Relaxed crystal structures

Tl2BaTa2O7 (I4/mmm), relaxed in r2SCAN+rVV10:
{"group": "I4/mmm", "cell": {"a": 3.993, "c": 22.901}, "sites": [["Tl", "4e", 0, 0, 0.1966], ["Ba", "2a", 0, 0, 0], ["Ta", "4e", 0, 0, 0.4055], ["O", "2b", 0, 0, 0.5], ["O", "4e", 0, 0, 0.3247], ["O", "8g", 0, 0.5, 0.087]]}

BaLa2Fe2O7 (I4/mmm), relaxed in r2SCAN+rVV10:
{"group": "I4/mmm", "cell": {"a": 3.909, "c": 20.785}, "sites": [["La", "4e", 0, 0, 0.1822], ["Ba", "2a", 0, 0, 0], ["Fe", "4e", 0, 0, 0.4056], ["O", "2b", 0, 0, 0.5], ["O", "4e", 0, 0, 0.2943], ["O", "8g", 0, 0.5, 0.105]]}

BaLa2Ni2O7 (I4/mmm), relaxed in r2SCAN+rVV10:
{"group": "I4/mmm", "cell": {"a": 3.862, "c": 20.298}, "sites": [["La", "4e", 0, 0, 0.1803], ["Ba", "2a", 0, 0, 0], ["Ni", "4e", 0, 0, 0.403], ["O", "2b", 0, 0, 0.5], ["O", "4e", 0, 0, 0.2989], ["O", "8g", 0, 0.5, 0.1045]]}

BaLa2Mo2O3N4 (I4/mmm), relaxed in r2SCAN+rVV10:
{"group": "I4/mmm", "cell": {"a": 4.004, "c": 20.534}, "sites": [["La", "4e", 0, 0, 0.1811], ["Ba", "2a", 0, 0, 0], ["Mo", "4e", 0, 0, 0.4015], ["O", "2b", 0, 0, 0.5], ["O", "4e", 0, 0, 0.2968], ["N", "8g", 0, 0.5, 0.1038]]}

BaY2Mo2O3N4 (I4/mmm), relaxed in r2SCAN+rVV10:
{"group": "I4/mmm", "cell": {"a": 3.979, "c": 19.671}, "sites": [["Y", "4e", 0, 0, 0.1806], ["Ba", "2a", 0, 0, 0], ["Mo", "4e", 0, 0, 0.396], ["O", "2b", 0, 0, 0.5], ["O", "4e", 0, 0, 0.29], ["N", "8g", 0, 0.5, 0.1096]]}

BaLa2Mo2O3N4 (I4/mmm), relaxed in r2SCAN:
{"group": "I4/mmm", "cell": {"a": 4.015, "c": 20.587}, "sites": [["La", "4e", 0, 0, 0.181], ["Ba", "2a", 0, 0, 0], ["Mo", "4e", 0, 0, 0.4013], ["O", "2b", 0, 0, 0.5], ["O", "4e", 0, 0, 0.2968], ["N", "8g", 0, 0.5, 0.104]]}

BaLa2Ni2O7 (I4/mmm), relaxed in PBEsol:
{"group": "I4/mmm", "cell": {"a": 3.855, "c": 19.981}, "sites": [["La", "4e", 0, 0, 0.18], ["Ba", "2a", 0, 0, 0], ["Ni", "4e", 0, 0, 0.403], ["O", "2b", 0, 0, 0.5], ["O", "4e", 0, 0, 0.2996], ["O", "8g", 0, 0.5, 0.105]]}

BaLa2W2O3N4 (I4/mmm), relaxed in r2SCAN+rVV10:
{"group": "I4/mmm", "cell": {"a": 4.021, "c": 20.421}, "sites": [["La", "4e", 0, 0, 0.1806], ["Ba", "2a", 0, 0, 0], ["W", "4e", 0, 0, 0.401], ["O", "2b", 0, 0, 0.5], ["O", "4e", 0, 0, 0.2978], ["N", "8g", 0, 0.5, 0.1036]]}
